Relaxed structures: Fm-3m MgO(100) on Pnnm OsSb2(101)

5 cells of MgO(100) on 1 of OsSb2(101), with [031] along [010]; the film is strained by +2.3% and +1.3% in the plane and −0.8% along its normal. The learned potential PET-MAD placed the film on the substrate, for up to three pairs of terminations. DFT then relaxed up to 6 Å on each side of the interface, with the rest of the substrate held and the rest of the film rigid, and the same atoms of each slab alone.

The interface (45 Mg, 45 O, 16 Os and 32 Sb atoms), relaxed in r2SCAN+rVV10:
138
Lattice="6.7031 0 0 0 6.7681 0 0 0 53.76" pbc="T T F"
Sb 2.369 3.094 6.907
Sb 0.98 6.474 6.915
Os 3.264 0.741 7.493
Os 0.084 4.124 7.491
Sb 5.731 1.724 7.664
Sb 4.324 5.114 7.657
Sb 2.399 1.544 9.739
Sb 0.954 4.922 9.738
Os 6.688 2.47 10.223
Os 3.365 5.856 10.221
Sb 5.758 0.067 10.691
Sb 4.299 3.457 10.69
Sb 0.948 3.354 12.532
Sb 2.403 6.738 12.532
Os 0 0.918 13.046
Os 3.352 4.302 13.046
Sb 4.3 1.867 13.56
Sb 5.755 5.251 13.56
Sb 0.948 1.816 15.368
Sb 2.403 5.2 15.368
Os 3.352 2.765 15.882
Os 0 6.149 15.882
Sb 4.3 0.33 16.396
Sb 5.755 3.714 16.396
Sb 0.948 0.279 18.203
Sb 2.403 3.663 18.203
Os 3.352 1.228 18.717
Os 0 4.612 18.717
Sb 5.755 2.176 19.232
Sb 4.3 5.56 19.232
Sb 2.403 2.126 21.039
Sb 0.948 5.51 21.039
Os 0 3.075 21.553
Os 3.352 6.459 21.553
Sb 5.755 0.639 22.067
Sb 4.3 4.023 22.067
Sb 2.386 0.559 23.902
Sb 0.94 3.947 23.886
Os 0.001 1.563 24.405
Os 3.324 4.908 24.397
Sb 5.731 5.849 24.784
Sb 4.29 2.488 24.912
Sb 2.337 5.626 26.828
Sb 0.995 2.222 26.882
Os 6.638 6.631 27.033
Os 3.424 3.247 27.295
Sb 4.36 0.796 27.639
Sb 5.775 4.312 27.629
O 4.252 0.52 29.984
O 2.945 3.22 30.035
Mg 6.396 6.62 29.975
Mg 2.206 1.194 30.083
Mg 4.976 2.556 30.115
Mg 0.967 3.893 30.127
O 5.632 4.557 30.099
Mg 3.574 5.228 30.075
O 0.264 1.899 30.18
O 1.639 5.915 30.173
Mg 4.291 0.503 32.178
O 2.298 1.197 32.184
Mg 0.26 1.86 32.193
O 4.937 2.537 32.181
Mg 2.948 3.216 32.192
O 0.945 3.898 32.204
Mg 5.636 4.588 32.187
O 3.635 5.247 32.173
Mg 1.605 5.932 32.189
O 6.28 6.604 32.17
O 4.287 0.509 34.268
Mg 2.279 1.188 34.265
O 0.263 1.862 34.268
Mg 4.955 2.541 34.266
O 2.948 3.221 34.272
Mg 0.936 3.896 34.268
O 5.628 4.57 34.268
Mg 3.619 5.249 34.264
O 1.607 5.93 34.267
Mg 6.295 6.603 34.263
Mg 4.287 0.511 36.347
O 2.276 1.188 36.347
Mg 0.265 1.865 36.347
O 4.957 2.541 36.347
Mg 2.946 3.218 36.347
O 0.935 3.895 36.347
Mg 5.627 4.572 36.347
O 3.616 5.248 36.347
Mg 1.606 5.925 36.347
O 6.298 6.602 36.347
O 4.287 0.511 38.424
Mg 2.276 1.188 38.424
O 0.265 1.865 38.424
Mg 4.957 2.541 38.424
O 2.946 3.218 38.424
Mg 0.935 3.895 38.424
O 5.627 4.572 38.424
Mg 3.616 5.248 38.424
O 1.606 5.925 38.424
Mg 6.298 6.602 38.424
Mg 4.287 0.511 40.501
O 2.276 1.188 40.501
Mg 0.265 1.865 40.501
O 4.957 2.541 40.501
Mg 2.946 3.218 40.501
O 0.935 3.895 40.501
Mg 5.627 4.572 40.501
O 3.616 5.248 40.501
Mg 1.606 5.925 40.501
O 6.298 6.602 40.501
O 4.285 0.51 42.564
Mg 2.273 1.186 42.58
O 0.263 1.864 42.564
Mg 4.954 2.54 42.58
O 2.944 3.217 42.564
Mg 0.932 3.894 42.58
O 5.625 4.571 42.564
Mg 3.614 5.247 42.58
O 1.603 5.925 42.564
Mg 6.295 6.601 42.58
O 2.272 1.186 44.639
O 4.954 2.54 44.639
O 0.932 3.894 44.639
O 3.613 5.247 44.639
O 6.294 6.601 44.639
Mg 4.284 0.51 44.657
Mg 0.262 1.864 44.657
Mg 2.944 3.218 44.657
Mg 5.625 4.571 44.657
Mg 1.603 5.925 44.657
O 4.284 0.509 46.746
Mg 2.273 1.186 46.725
O 0.262 1.863 46.746
Mg 4.954 2.539 46.725
O 2.943 3.217 46.746
Mg 0.932 3.893 46.725
O 5.625 4.57 46.746
Mg 3.614 5.247 46.725
O 1.603 5.924 46.746
Mg 6.295 6.6 46.725

The strained slab of Fm-3m MgO(100) alone (45 Mg and 45 O atoms), relaxed in r2SCAN+rVV10:
90
Lattice="6.7031 0 0 0 6.7681 0 0 0 30.24" pbc="T T F"
O 4.223 0.471 6.78
Mg 2.212 1.148 6.823
O 0.201 1.825 6.78
Mg 4.893 2.501 6.823
O 2.882 3.178 6.78
Mg 0.872 3.855 6.823
O 5.564 4.532 6.78
Mg 3.553 5.209 6.823
O 1.542 5.885 6.78
Mg 6.234 6.562 6.823
Mg 4.223 0.471 8.88
O 2.212 1.148 8.887
Mg 0.201 1.825 8.88
O 4.894 2.501 8.887
Mg 2.883 3.178 8.88
O 0.872 3.855 8.887
Mg 5.564 4.532 8.88
O 3.553 5.209 8.887
Mg 1.542 5.885 8.88
O 6.234 6.562 8.887
O 4.223 0.471 10.963
Mg 2.212 1.148 10.964
O 0.202 1.825 10.963
Mg 4.894 2.501 10.964
O 2.883 3.178 10.963
Mg 0.872 3.855 10.964
O 5.564 4.532 10.963
Mg 3.553 5.209 10.964
O 1.542 5.885 10.963
Mg 6.234 6.562 10.964
Mg 4.224 0.471 13.043
O 2.213 1.148 13.043
Mg 0.202 1.825 13.043
O 4.894 2.502 13.043
Mg 2.883 3.178 13.043
O 0.872 3.855 13.043
Mg 5.564 4.532 13.043
O 3.553 5.209 13.043
Mg 1.542 5.886 13.043
O 6.235 6.562 13.043
O 4.224 0.471 15.12
Mg 2.213 1.148 15.12
O 0.202 1.825 15.12
Mg 4.894 2.502 15.12
O 2.883 3.178 15.12
Mg 0.872 3.855 15.12
O 5.564 4.532 15.12
Mg 3.553 5.209 15.12
O 1.542 5.886 15.12
Mg 6.235 6.562 15.12
Mg 4.224 0.471 17.197
O 2.213 1.148 17.197
Mg 0.202 1.825 17.197
O 4.894 2.502 17.197
Mg 2.883 3.178 17.197
O 0.872 3.855 17.197
Mg 5.564 4.532 17.197
O 3.553 5.209 17.197
Mg 1.542 5.886 17.197
O 6.235 6.562 17.197
O 4.221 0.47 19.261
Mg 2.21 1.147 19.276
O 0.2 1.824 19.261
Mg 4.891 2.5 19.276
O 2.881 3.178 19.261
Mg 0.869 3.854 19.276
O 5.562 4.531 19.261
Mg 3.55 5.207 19.276
O 1.54 5.885 19.261
Mg 6.232 6.561 19.276
O 2.209 1.147 21.335
O 4.891 2.5 21.335
O 0.869 3.854 21.335
O 3.55 5.207 21.335
O 6.231 6.561 21.335
Mg 4.221 0.47 21.353
Mg 0.199 1.824 21.353
Mg 2.88 3.178 21.353
Mg 5.562 4.531 21.353
Mg 1.54 5.885 21.353
O 4.221 0.47 23.442
Mg 2.21 1.146 23.421
O 0.199 1.823 23.442
Mg 4.891 2.5 23.421
O 2.88 3.177 23.442
Mg 0.869 3.853 23.421
O 5.561 4.53 23.442
Mg 3.55 5.207 23.421
O 1.539 5.884 23.442
Mg 6.232 6.561 23.421
